Relaxed point defects in PtZn4O6 (Immm)

Each is one defect in a periodic cell, named by the atoms that it adds and removes. Nearby atoms may have rearranged, and its site needn't be the most stable one. Unless it was free, the lattice is the bulk crystal's, which may come from another functional.

Zn in place of one O atom (O47Pt8Zn33, charge -5, atomic moments summing to 0.9 μB), loosely relaxed in r2SCAN:
88
Lattice="-6.0508 -6.105 0 6.0508 -6.105 0 -3.0254 -3.0525 12.8335" pbc="T T T"
O -1.266 -10.768 0.026
Pt -5.871 -6.106 0.003
Zn -1.877 -7.738 1.741
Zn 1.897 -4.753 1.919
Zn 4.369 -7.617 1.975
O 0.318 -6.017 2.001
Zn -4.245 -4.806 1.982
Zn -1.273 -10.725 2.059
Zn 1.243 -7.816 2.103
O -5.837 -6.132 2.062
Zn -4.851 -7.865 2.155
O -3.264 -9.095 2.304
O -0.384 -8.973 2.345
O 2.844 -9.023 2.333
O -2.714 -6.007 2.291
O 3.353 -5.995 2.311
Zn -1.181 -4.749 2.401
O -0.396 -2.945 2.56
O 1.555 -10.584 4.223
Pt -3.094 -9.135 4.329
Zn -0.115 -9.083 4.288
Pt 2.955 -9.124 4.337
O -4.498 -7.683 4.332
O 1.551 -7.682 4.323
Zn -3.031 -6.122 4.274
Zn 3.059 -6.078 4.286
O 1.579 -4.504 4.309
O -1.655 -10.545 4.42
O -1.688 -4.488 4.443
Zn -0.102 -2.959 4.444
O -1.706 -7.679 4.474
O 4.324 -7.664 4.526
Zn 1.398 -10.694 6.293
O -3.09 -9.153 6.335
O 2.945 -9.179 6.366
O -0.043 -9.142 6.377
Zn -4.606 -7.611 6.402
Zn 1.452 -7.612 6.397
O -3.104 -6.089 6.424
Zn 1.463 -4.602 6.365
O -0.058 -3.041 6.435
O -0.079 -12.221 6.487
Zn -1.577 -10.664 6.466
Zn -1.568 -7.646 6.476
Zn 4.423 -7.638 6.543
O -0.066 -6.09 6.512
O 2.97 -6.087 6.485
Zn -1.586 -4.555 6.466
O -4.708 -10.75 8.414
O 1.321 -10.737 8.356
O -4.706 -7.556 8.429
O 1.367 -7.517 8.444
Zn -3.111 -6.021 8.411
Pt -0.054 -12.193 8.512
O -1.459 -10.751 8.537
Zn 0.05 -9.149 8.542
O -1.44 -7.561 8.528
Pt -0.051 -6.091 8.517
O -1.452 -4.635 8.529
O -1.468 -13.645 8.603
Zn -3.124 -12.185 8.562
Zn -6.047 -9.18 8.556
O -3.297 -6.041 10.296
O -3.318 -12.102 10.507
O -0.102 -12.131 10.52
O -5.856 -9.098 10.541
O 0.217 -9.099 10.533
Zn -4.337 -7.754 10.513
O -0.146 -6.086 10.539
Zn -1.684 -10.85 10.723
Zn -1.293 -7.8 10.712
Zn -1.696 -4.762 10.71
Zn 1.445 -10.639 10.789
O -2.834 -9.141 10.775
Zn -7.402 -7.857 10.768
O -2.913 -3.123 10.782
Zn 1.573 -7.634 10.875
Zn -4.761 -10.739 10.953
Pt -2.14 -12.787 12.825
O -7.537 -10.679 12.83
O -1.528 -10.654 12.823
O -4.299 -10.528 12.799
Pt -2.866 -9.157 12.805
O -1.434 -7.669 12.758
O -4.226 -7.589 12.752
Zn -5.834 -6.424 12.812
Pt -2.794 -6.147 12.824
O -4.502 -4.968 12.82

Zn in place of one Pt atom (O48Pt7Zn33, charge -2), loosely relaxed in r2SCAN:
88
Lattice="-6.0508 -6.105 0 6.0508 -6.105 0 -3.0254 -3.0525 12.8335" pbc="T T T"
O -1.338 -10.67 -0.001
O -1.331 -7.636 0.004
O -1.346 -4.612 0
O -1.344 -1.488 0.001
O 0 -12.198 2.016
O 0.007 -9.157 2.041
Zn -4.484 -7.609 2.036
Zn 4.496 -7.616 2.048
O 0.004 -6.111 2.018
Zn -1.551 -4.587 2.048
Zn 1.565 -4.579 2.039
Zn -1.581 -10.757 2.106
Zn -1.574 -7.545 2.117
Zn 1.592 -7.547 2.103
Zn -4.468 -4.651 2.105
O 0.011 -3.047 2.178
O 3.016 -9.157 2.258
O -3.006 -9.146 2.26
O -3.024 -6.099 2.315
O 3.026 -6.098 2.309
Zn 0.003 -3.048 4.212
O -1.553 -10.553 4.271
O 1.558 -10.553 4.279
Pt -3.013 -9.153 4.282
Zn 0.002 -9.157 4.27
Pt 3.016 -9.155 4.279
O -1.552 -7.755 4.28
O 1.557 -7.756 4.272
O -4.454 -7.741 4.314
Zn -3.023 -6.1 4.311
Zn 3.027 -6.099 4.304
O -1.591 -4.46 4.308
O 1.596 -4.46 4.304
O -1.593 -1.637 4.301
O -3.011 -9.164 6.299
O 3.008 -9.15 6.297
Zn -1.513 -10.682 6.414
Zn -4.539 -7.631 6.415
Zn -1.517 -7.627 6.422
Zn 1.513 -7.63 6.415
O -3.02 -6.103 6.371
O 3.028 -6.104 6.361
Zn -4.533 -4.583 6.421
Zn -1.513 -4.578 6.416
Zn 1.508 -4.572 6.408
Zn -1.509 -1.529 6.407
O -0.015 -12.201 6.53
O -6.056 -9.157 6.459
O -0.003 -9.156 6.464
O 0.016 -6.11 6.532
O -1.474 -13.609 8.548
Pt -0.012 -12.211 8.549
O -4.582 -10.812 8.549
Zn -6.055 -9.161 8.516
Zn -0.001 -9.16 8.522
O -4.624 -7.519 8.515
O -1.432 -7.518 8.527
O -4.623 -4.694 8.523
O -1.437 -4.695 8.523
Zn -3.026 -12.208 8.557
O -1.472 -10.811 8.555
O 1.468 -7.503 8.555
Zn -3.03 -6.107 8.616
Pt 0.008 -6.104 8.553
O -6.055 -9.159 10.513
O -0.002 -9.159 10.518
O -0.022 -12.217 10.569
O -3.04 -6.106 10.649
O 0.008 -6.101 10.572
Zn -4.612 -10.606 10.726
Zn -1.445 -10.605 10.719
Zn -7.503 -7.712 10.714
Zn 1.435 -7.709 10.724
O -3.034 -12.204 10.782
Zn 1.457 -10.679 10.788
O -3.026 -9.165 10.809
O 3.019 -9.145 10.809
Zn -4.589 -7.648 10.783
Zn -1.47 -7.639 10.779
Zn -1.48 -4.566 10.777
O -1.691 -13.722 12.826
Pt -3.027 -12.208 12.823
O -1.687 -10.694 12.829
Pt -3.029 -9.148 12.83
O -1.685 -7.671 12.826
Zn -3.026 -6.105 12.831
O -1.684 -4.54 12.824
Pt -3.025 -3.057 12.83

Pt in place of one O atom (O47Pt9Zn32, charge +2), loosely relaxed in r2SCAN:
88
Lattice="-6.0508 -6.105 0 6.0508 -6.105 0 -3.0254 -3.0525 12.8335" pbc="T T T"
Pt -0.001 -6.097 0.002
O -1.325 -4.572 0.03
O 1.324 -4.575 0.034
O -1.326 -1.528 0.042
O 1.321 -1.529 0.015
Pt -0.001 -3.051 0.059
O 0.01 -12.194 2.012
O 0.009 -9.162 2.017
Zn -1.585 -7.585 2.05
O 0.004 -6.122 2.017
Zn -4.449 -4.611 2.023
Zn -1.58 -10.747 2.083
Zn -4.459 -7.562 2.075
Zn 1.594 -7.561 2.08
Zn 4.484 -7.551 2.134
Zn -1.57 -4.641 2.095
Zn 1.581 -4.645 2.129
O 0.009 -3.051 2.081
O -3.018 -9.157 2.23
O 3.024 -9.148 2.234
O -3.022 -6.096 2.221
O 3.028 -6.1 2.32
Zn 0.004 -9.161 4.122
Pt -3.021 -9.161 4.247
O -1.578 -7.76 4.241
Zn -3.037 -6.097 4.165
Zn 0.008 -3.044 4.171
O 1.585 -10.554 4.251
O -1.541 -10.534 4.269
Pt 3.021 -9.151 4.252
O -4.459 -7.752 4.253
O 1.543 -7.778 4.278
Zn 3.025 -6.103 4.293
O -1.578 -4.443 4.253
O 1.549 -4.43 4.285
O -1.546 -1.67 4.279
Zn 1.346 -10.542 6.337
O -3.023 -9.176 6.261
O 3.024 -9.135 6.264
Zn -1.341 -7.768 6.319
O 3.028 -6.103 6.315
Zn -1.359 -4.429 6.344
Zn -4.502 -10.71 6.419
Zn -1.544 -10.705 6.415
Zn -4.691 -7.783 6.351
Zn 1.543 -7.612 6.417
Zn 4.5 -7.606 6.422
O -6.054 -9.156 6.521
O -0.009 -9.164 6.529
O 0.01 -6.104 6.548
O -0.016 -12.217 6.55
Pt -3.021 -6.106 6.606
O -4.588 -10.819 8.546
O 1.465 -7.501 8.545
O -1.474 -13.607 8.553
Zn -3.031 -12.212 8.573
Pt -0.007 -12.214 8.561
O -1.474 -10.823 8.551
Zn -6.05 -9.165 8.566
Zn -0.01 -9.162 8.566
O -4.617 -7.5 8.563
O -1.448 -7.493 8.562
Pt -0.003 -6.11 8.558
O -4.61 -4.73 8.555
O -1.451 -4.728 8.565
Zn -3.038 -6.128 8.977
O -6.062 -9.169 10.545
O -0.012 -9.171 10.543
O -6.049 -6.111 10.581
O -0.003 -6.117 10.578
Zn -4.585 -10.632 10.69
Zn -1.495 -10.63 10.687
Zn -7.541 -7.697 10.675
Zn 1.463 -7.699 10.69
O -3.034 -12.204 10.773
Zn 1.381 -10.62 10.807
O -3.037 -9.125 10.816
Zn -4.678 -7.708 10.809
Zn -1.393 -7.71 10.803
Zn -1.411 -4.514 10.782
O -3.043 -3.072 10.81
O -3.021 -6.09 10.891
O -4.35 -13.739 12.808
O -1.709 -13.736 12.783
Pt -3.032 -12.21 12.808
O -4.347 -10.679 12.804
O -1.709 -10.68 12.803
Pt 3.02 -9.16 12.83

Pt in place of one O atom (O47Pt9Zn32, charge -2), loosely relaxed in r2SCAN:
88
Lattice="-6.0508 -6.105 0 6.0508 -6.105 0 -3.0254 -3.0525 12.8335" pbc="T T T"
O -1.207 -10.641 0
Pt 0.13 -9.139 -0.001
O 1.337 -7.501 0
O -1.533 -7.421 0.006
Pt -0.061 -6.063 0
Zn 4.457 -7.527 1.94
Zn -1.578 -10.723 2.034
Zn -1.584 -7.601 2.024
O -0.023 -6.084 2.023
O 0.021 -9.11 2.078
Zn -4.452 -7.567 2.069
Zn 1.595 -7.572 2.091
O -6.05 -6.135 2.052
Zn 1.56 -4.634 2.09
O 0.006 -3.093 2.054
Zn -4.58 -4.709 2.227
Zn -1.577 -4.645 2.204
O -3.015 -9.162 2.253
O 3.098 -9.067 2.325
O 3.026 -6.065 2.287
O -2.991 -6.146 2.423
Zn 0.007 -3.012 4.241
O -1.547 -10.547 4.269
O 1.572 -10.518 4.286
Pt -3.012 -9.16 4.273
Zn 0.019 -9.119 4.271
Pt 3.047 -9.124 4.313
O -4.482 -7.776 4.289
O -1.537 -7.78 4.32
O 1.591 -7.727 4.294
Zn 3.089 -6.102 4.278
O -1.539 -4.418 4.321
O 1.57 -4.44 4.269
O -1.549 -1.63 4.327
Zn -2.959 -6.135 4.357
O -3.021 -9.159 6.293
O -3.018 -6.103 6.345
O 3.034 -6.095 6.336
Zn -1.51 -13.731 6.422
Zn -1.501 -10.678 6.406
Zn 1.516 -10.678 6.411
O 3.021 -9.157 6.35
Zn -4.538 -7.622 6.401
Zn 1.525 -7.626 6.426
Zn -1.512 -4.571 6.429
Zn 1.517 -4.594 6.379
O -0.001 -12.208 6.484
O -6.043 -9.157 6.485
O 0.006 -9.15 6.496
Zn -1.51 -7.646 6.451
O 0.006 -6.109 6.538
O -1.456 -13.575 8.542
Pt 0.02 -12.181 8.523
O -4.565 -10.837 8.514
O -1.439 -10.787 8.539
Zn -5.983 -9.193 8.472
O -4.566 -7.474 8.514
O -4.577 -4.687 8.511
O -1.459 -4.728 8.538
Zn -3.015 -12.181 8.564
Zn 0.052 -9.161 8.552
O -1.458 -7.498 8.559
O 1.474 -7.502 8.566
Zn -3.021 -6.068 8.59
Pt 0.012 -6.112 8.558
O -6.027 -9.211 10.407
O 0.075 -12.131 10.511
O -0.007 -9.125 10.543
Zn -7.61 -7.767 10.603
Zn -4.614 -7.713 10.629
O 0.013 -6.116 10.579
Zn -1.436 -10.634 10.744
Zn -1.47 -7.691 10.731
O -3 -12.157 10.757
Zn -4.621 -10.665 10.826
O -3.057 -9.135 10.811
Zn 1.446 -7.675 10.799
O -3.011 -6.139 10.775
Zn -1.437 -4.524 10.758
O -3.031 -3.079 10.778
Zn 1.428 -10.582 10.887
Pt -8.922 -9.089 12.831
O -4.494 -7.626 12.832
O -1.667 -7.633 12.829
Pt -6.646 -7.315 12.829
Pt -3.073 -6.142 12.83
O -4.625 -4.891 12.831
O -1.7 -4.656 12.832

Pt in place of one O atom (O47Pt9Zn32, charge +1, atomic moments summing to 0.9 μB), loosely relaxed in r2SCAN:
88
Lattice="-6.0508 -6.105 0 6.0508 -6.105 0 -3.0254 -3.0525 12.8335" pbc="T T T"
Pt 0 -6.098 0
O -1.324 -4.572 0.024
O 1.323 -4.576 0.026
O -1.325 -1.526 0.032
O 1.323 -1.527 0.021
Pt 0.001 -3.049 0.051
O 0.004 -12.199 2.011
O 0.005 -9.164 2.004
O 0.003 -6.123 2.013
Zn -1.582 -10.748 2.087
Zn -4.465 -7.565 2.089
Zn -1.587 -7.588 2.062
Zn 1.592 -7.56 2.087
Zn 4.482 -7.552 2.134
Zn -4.457 -4.612 2.05
Zn -1.572 -4.64 2.101
Zn 1.576 -4.647 2.13
O 0.003 -3.059 2.066
O -3.021 -9.167 2.215
O 3.025 -9.14 2.217
O -3.023 -6.097 2.238
O 3.027 -6.099 2.303
Zn 0.002 -9.158 4.122
O 1.558 -10.514 4.206
Pt -3.023 -9.183 4.235
Pt 3.023 -9.127 4.236
O -4.487 -7.79 4.213
O -1.554 -7.797 4.2
Zn -3.039 -6.096 4.189
O -1.557 -4.409 4.218
Zn 0.004 -3.048 4.171
O -1.548 -10.555 4.262
O 1.549 -7.756 4.266
Zn 3.026 -6.102 4.296
O 1.553 -4.451 4.275
O -1.551 -1.648 4.273
Zn 1.348 -10.556 6.312
O -3.024 -9.213 6.253
O 3.023 -9.1 6.254
Zn -4.691 -7.771 6.334
Zn -1.336 -7.749 6.292
O 3.027 -6.103 6.333
Zn -1.362 -4.446 6.327
Zn -4.5 -10.71 6.421
Zn -1.545 -10.704 6.418
Zn 1.548 -7.609 6.42
Zn 4.5 -7.604 6.424
O -6.055 -9.157 6.512
O -0.004 -9.16 6.519
O -0.047 -12.214 6.56
Pt -3.025 -6.107 6.615
O 0.045 -6.104 6.56
O -1.475 -13.613 8.563
Zn -3.029 -12.21 8.563
Pt -0.009 -12.215 8.577
O -4.586 -10.812 8.556
O -1.473 -10.816 8.561
Zn -6.059 -9.167 8.569
Zn -0.009 -9.163 8.567
O -4.629 -7.515 8.61
O -1.436 -7.505 8.609
O 1.468 -7.506 8.56
Pt 0.004 -6.109 8.579
O -4.62 -4.718 8.599
O -1.44 -4.715 8.599
Zn -3.036 -6.134 8.967
O -6.065 -9.171 10.565
O -0.011 -9.172 10.562
O -6.053 -6.113 10.599
O 0.004 -6.114 10.598
Zn -4.586 -10.631 10.689
Zn -1.488 -10.631 10.688
Zn -7.535 -7.694 10.683
Zn 1.461 -7.699 10.69
O -3.03 -12.2 10.768
Zn 1.391 -10.616 10.784
O 3.013 -9.162 10.816
O -3.038 -9.132 10.819
Zn -4.675 -7.714 10.796
Zn -1.396 -7.712 10.787
Zn -1.415 -4.513 10.774
O -3.017 -6.079 10.884
O -4.346 -13.738 12.808
O -1.708 -13.736 12.799
Pt -3.027 -12.208 12.802
O -4.347 -10.68 12.809
O -1.709 -10.679 12.808
Pt -3.029 -3.057 12.832

Pt in place of one O atom (O47Pt9Zn32, charge -1, atomic moments summing to 0.9 μB), loosely relaxed in r2SCAN:
88
Lattice="-6.0508 -6.105 0 6.0508 -6.105 0 -3.0254 -3.0525 12.8335" pbc="T T T"
O -1.183 -10.665 0
Pt 0.106 -9.126 -0.001
O -1.465 -7.5 0.002
O 1.327 -7.508 -0.001
Pt -5.904 -6.075 -0.001
Pt -0.059 -6.066 -0.001
O -1.464 -4.572 0
O -1.454 -1.657 0.001
O 1.336 -1.625 -0.001
Zn 4.46 -7.551 2.029
O -6.04 -6.148 2.041
O -0.022 -6.093 2.02
O 0.005 -3.087 2.045
Zn -1.585 -10.725 2.05
O 0.01 -9.122 2.071
Zn -4.443 -7.574 2.094
Zn -1.58 -7.595 2.061
Zn 1.583 -7.569 2.115
Zn 1.562 -4.636 2.099
O -3.017 -9.162 2.247
Zn -1.564 -4.635 2.206
O 3.083 -9.085 2.303
O 3.026 -6.07 2.289
Zn -4.614 -4.702 2.303
O -2.991 -6.127 2.405
O -1.546 -10.547 4.266
O 1.569 -10.515 4.309
Pt -3.013 -9.159 4.269
Zn 0.011 -9.113 4.291
Pt 3.045 -9.127 4.303
O -4.48 -7.772 4.283
O -1.544 -7.772 4.309
O 1.588 -7.733 4.288
Zn 3.073 -6.093 4.283
O -1.542 -4.419 4.319
O 1.57 -4.439 4.267
Zn 0.015 -3.022 4.259
O -1.549 -1.635 4.302
Zn -2.948 -6.129 4.354
O -3.021 -9.157 6.289
O 3.022 -9.153 6.331
O -3.018 -6.1 6.349
O 3.031 -6.094 6.333
Zn -1.509 -13.731 6.414
Zn -1.504 -10.677 6.407
Zn 1.516 -10.679 6.418
Zn -4.535 -7.62 6.396
Zn 1.522 -7.624 6.424
Zn -1.508 -4.567 6.437
Zn 1.512 -4.589 6.377
O 0 -12.204 6.504
O -6.044 -9.152 6.485
O 0.005 -9.148 6.496
Zn -1.514 -7.644 6.454
O 0.007 -6.107 6.543
O -1.458 -13.57 8.521
Zn -3.02 -12.173 8.537
Pt 0.019 -12.182 8.534
O -4.57 -10.827 8.523
O -1.44 -10.789 8.542
Zn -5.967 -9.18 8.483
Zn 0.046 -9.149 8.543
O -4.57 -7.475 8.519
O -4.575 -4.692 8.534
O -1.456 -4.723 8.546
O -1.456 -7.495 8.562
O 1.478 -7.498 8.568
Zn -3.014 -6.081 8.57
Pt 0.013 -6.109 8.561
O -6.027 -9.192 10.431
O -0.002 -9.127 10.539
Zn -7.642 -7.757 10.526
O -5.988 -6.041 10.534
Zn -4.602 -7.699 10.634
O 0.017 -6.116 10.584
Zn -1.444 -10.62 10.718
Zn -1.466 -7.69 10.718
Zn -1.427 -4.533 10.734
O -3.003 -12.156 10.761
Zn -4.608 -10.653 10.778
Zn 1.435 -10.603 10.807
O -3.053 -9.134 10.812
Zn 1.444 -7.676 10.784
O -3.011 -6.124 10.785
O -3.02 -3.086 10.791
O -1.702 -7.63 12.827
Pt -6.789 -7.435 12.829
Pt -3.07 -6.13 12.831

Pt in place of one Zn atom (O48Pt9Zn31, charge +2), loosely relaxed in r2SCAN:
88
Lattice="-6.0508 -6.105 0 6.0508 -6.105 0 -3.0254 -3.0525 12.8335" pbc="T T T"
O -1.331 -10.684 0.005
O 1.323 -7.632 0.003
O 1.325 -4.577 0.016
Pt -0.001 -3.051 0.006
O -1.329 -1.527 0.022
Zn -4.489 -7.595 2.036
Zn -1.555 -7.603 2.032
O -6.03 -6.1 2.017
O -0.017 -6.105 2.018
Zn -4.487 -4.593 2.028
Zn -1.547 -4.598 2.048
Zn -1.572 -10.741 2.103
O 0.002 -9.156 2.062
Zn 1.578 -7.566 2.103
Zn 4.486 -7.565 2.12
Zn 1.577 -4.63 2.114
O 0.008 -3.048 2.076
O -3.023 -9.108 2.246
O -3.023 -3.086 2.245
O -3.023 -6.097 2.282
O 3.026 -6.1 2.359
O -1.533 -10.474 4.254
Zn 0 -9.153 4.29
Pt -3.024 -9.126 4.27
O 1.537 -7.836 4.258
O -4.4 -7.638 4.292
O -1.651 -7.633 4.289
Pt -3.036 -6.104 4.294
Zn 3.03 -6.1 4.308
O -4.399 -4.566 4.29
O -1.651 -4.574 4.287
O 1.536 -4.371 4.262
Pt -3.023 -3.084 4.269
Zn -0.002 -3.055 4.297
O -1.536 -1.73 4.26
O -3.029 -9.134 6.286
O -3.023 -6.104 6.342
O 3.028 -6.104 6.274
O -3.025 -3.076 6.286
Zn -1.514 -13.727 6.42
Zn -1.514 -10.69 6.419
O -6.057 -9.159 6.442
O -0.003 -9.156 6.44
Zn 1.512 -7.624 6.418
Zn 1.513 -4.587 6.422
Zn 1.512 -10.656 6.516
Zn -4.545 -7.655 6.509
Zn -1.514 -7.656 6.511
O -6.04 -6.103 6.531
O -0.011 -6.102 6.531
Zn -1.513 -4.555 6.519
O -1.471 -13.605 8.531
O -4.589 -10.822 8.532
O -1.47 -10.821 8.527
Zn -6.057 -9.165 8.521
Zn -0.004 -9.163 8.526
O 1.462 -7.499 8.526
Zn -3.028 -12.212 8.565
Pt -0.007 -12.212 8.558
O -4.59 -7.499 8.571
O -1.471 -7.496 8.571
Pt -0.001 -6.109 8.557
O -4.587 -4.722 8.575
O -1.476 -4.724 8.577
Zn -3.033 -6.113 8.675
O -6.055 -9.163 10.512
O -0.006 -9.164 10.518
O -0.017 -12.215 10.58
O 0.003 -6.112 10.579
Zn -4.599 -10.633 10.693
Zn -1.46 -10.631 10.701
Zn 1.419 -10.633 10.746
Zn -7.518 -7.697 10.689
Zn -4.625 -7.704 10.727
Zn -1.434 -7.694 10.737
Zn 1.445 -7.697 10.701
Zn -1.439 -4.513 10.724
O -3.033 -12.212 10.791
O -3.019 -9.161 10.816
O 3.008 -9.158 10.814
O -3.036 -6.109 10.815
O -1.707 -13.739 12.807
Pt -3.029 -12.211 12.821
O -4.348 -10.68 12.81
Pt -3.019 -9.159 12.828
Pt 3.016 -9.156 12.826
O -4.348 -7.633 12.824
O -1.707 -4.576 12.816

Pt in place of one Zn atom (O48Pt9Zn31, charge +1, atomic moments summing to 1 μB), loosely relaxed in r2SCAN:
88
Lattice="-6.0508 -6.105 0 6.0508 -6.105 0 -3.0254 -3.0525 12.8335" pbc="T T T"
O 1.314 -7.629 -0.001
O 1.32 -4.582 0.004
O -1.319 -1.523 0.01
O -6.027 -6.098 2.018
O -0.023 -6.112 2.018
O 0.002 -3.055 2.035
Zn -1.573 -10.748 2.108
O -0.001 -9.161 2.052
Zn -4.507 -7.604 2.098
Zn -1.575 -7.609 2.06
Zn 1.574 -7.561 2.114
Zn 4.488 -7.561 2.127
Zn -4.471 -4.591 2.053
Zn -1.541 -4.6 2.103
Zn 1.57 -4.638 2.12
O -3.025 -9.151 2.244
O -3.024 -3.05 2.245
O -3.025 -6.1 2.271
O 3.025 -6.101 2.323
O -1.497 -10.483 4.267
Pt -3.035 -9.173 4.268
Zn 0.001 -9.154 4.293
Pt 3.035 -9.135 4.269
O -4.56 -7.863 4.261
O 1.498 -7.826 4.269
O -1.673 -7.683 4.284
O 4.453 -7.71 4.277
Pt -3.031 -6.103 4.306
Zn 3.029 -6.098 4.317
O -4.379 -4.52 4.284
O 1.598 -4.493 4.277
O -1.493 -4.342 4.262
Zn 0.001 -3.05 4.306
O -3.033 -9.152 6.287
O 3.028 -6.104 6.332
O -3.021 -3.053 6.287
Zn -1.51 -13.729 6.421
Zn -1.509 -10.691 6.418
Zn 1.509 -7.623 6.418
O -3.024 -6.105 6.373
Zn 1.511 -4.585 6.422
Zn 1.528 -10.65 6.49
O -6.055 -9.159 6.495
O -0.003 -9.158 6.459
Zn -1.522 -7.658 6.486
Zn -4.55 -7.648 6.458
O -6.032 -6.1 6.535
O -0.013 -6.11 6.534
Zn -1.502 -4.564 6.452
O -1.466 -13.599 8.548
Zn -3.028 -12.212 8.54
O -4.591 -10.828 8.548
O -1.463 -10.816 8.541
Zn -6.056 -9.164 8.524
Zn -0.004 -9.163 8.526
O 1.456 -7.505 8.543
Pt 0 -12.209 8.559
O -4.583 -7.492 8.563
O -1.468 -7.506 8.563
Zn -3.029 -6.108 8.629
Pt -0.005 -6.112 8.559
O -4.589 -4.71 8.564
O -1.475 -4.724 8.559
O -6.055 -9.163 10.514
O -0.008 -9.165 10.525
O -0.008 -12.213 10.581
O -0.003 -6.113 10.581
Zn -4.603 -10.636 10.696
Zn -1.462 -10.634 10.7
Zn 1.431 -10.63 10.73
Zn -7.515 -7.692 10.691
Zn -4.615 -7.699 10.712
Zn -1.444 -7.694 10.726
Zn 1.444 -7.696 10.701
Zn -1.446 -4.516 10.713
O -3.032 -12.209 10.788
O -3.027 -9.158 10.814
O 3.016 -9.156 10.814
O -3.03 -6.1 10.786
Pt -3.025 -15.255 12.829
O -4.353 -13.739 12.83
O -1.699 -13.734 12.814
Pt -3.029 -12.216 12.826
O -4.353 -10.685 12.819
Pt -3.033 -9.152 12.83
O -4.358 -7.63 12.826
Pt -3.028 -6.111 12.827
O -1.705 -4.579 12.825
